Relaxed surfaces of GeS (Pca21)

Miller indices refer to the conventional cell with roughly a = 5.6 Å, b = 5.8 Å, c = 5.7 Å. A slab's termination, or an adsorbate's site, needn't be the most stable one. Unless it was free, the lattice is the bulk crystal's, which may come from another functional.

A (010) slab (12 Ge and 12 S atoms), relaxed in r2SCAN+rVV10:
24
Lattice="5.6253 0 0 0 5.6919 0 0 0 28.1558" pbc="T T F"
Ge 0.987 3.007 6.966
Ge 3.799 5.531 6.966
S 4.177 3.144 7.198
S 1.365 5.394 7.198
S 4.174 0.296 9.296
S 1.362 2.55 9.296
Ge 0.996 0.153 9.529
Ge 3.809 2.693 9.529
Ge 1.003 3.005 12.79
Ge 3.816 5.533 12.79
S 4.188 3.141 13.021
S 1.375 5.397 13.021
S 4.188 0.295 15.135
S 1.375 2.551 15.135
Ge 1.003 0.159 15.366
Ge 3.816 2.687 15.366
Ge 0.996 2.999 18.627
Ge 3.809 5.539 18.627
S 4.174 3.141 18.86
S 1.362 5.396 18.86
S 4.177 0.298 20.958
S 1.365 2.548 20.958
Ge 0.987 0.161 21.19
Ge 3.799 2.685 21.19

A (010) slab (16 Ge and 16 S atoms), relaxed in r2SCAN+rVV10 with the first 8 atoms held:
32
Lattice="5.6253 0 0 0 5.6919 0 0 0 34.0001" pbc="T T F"
S 4.181 0.294 15.14
S 1.368 2.552 15.14
Ge 0.994 0.161 15.362
Ge 3.807 2.685 15.362
Ge 0.994 3.007 18.639
Ge 3.807 5.531 18.639
S 4.181 3.14 18.86
S 1.368 5.398 18.86
Ge 0.982 3.006 6.958
Ge 3.795 5.532 6.958
S 4.172 3.144 7.189
S 1.36 5.394 7.189
S 4.165 0.293 9.29
S 1.353 2.553 9.29
Ge 0.988 0.154 9.52
Ge 3.8 2.692 9.52
Ge 0.993 3.006 12.795
Ge 3.805 5.532 12.795
S 4.175 3.137 13.016
S 1.363 5.401 13.016
S 4.175 0.291 20.984
S 1.363 2.555 20.984
Ge 0.993 0.16 21.205
Ge 3.805 2.686 21.205
Ge 0.988 3 24.48
Ge 3.8 5.538 24.48
S 4.165 3.139 24.71
S 1.353 5.399 24.71
S 4.172 0.298 26.811
S 1.36 2.548 26.811
Ge 0.982 0.16 27.042
Ge 3.795 2.686 27.042
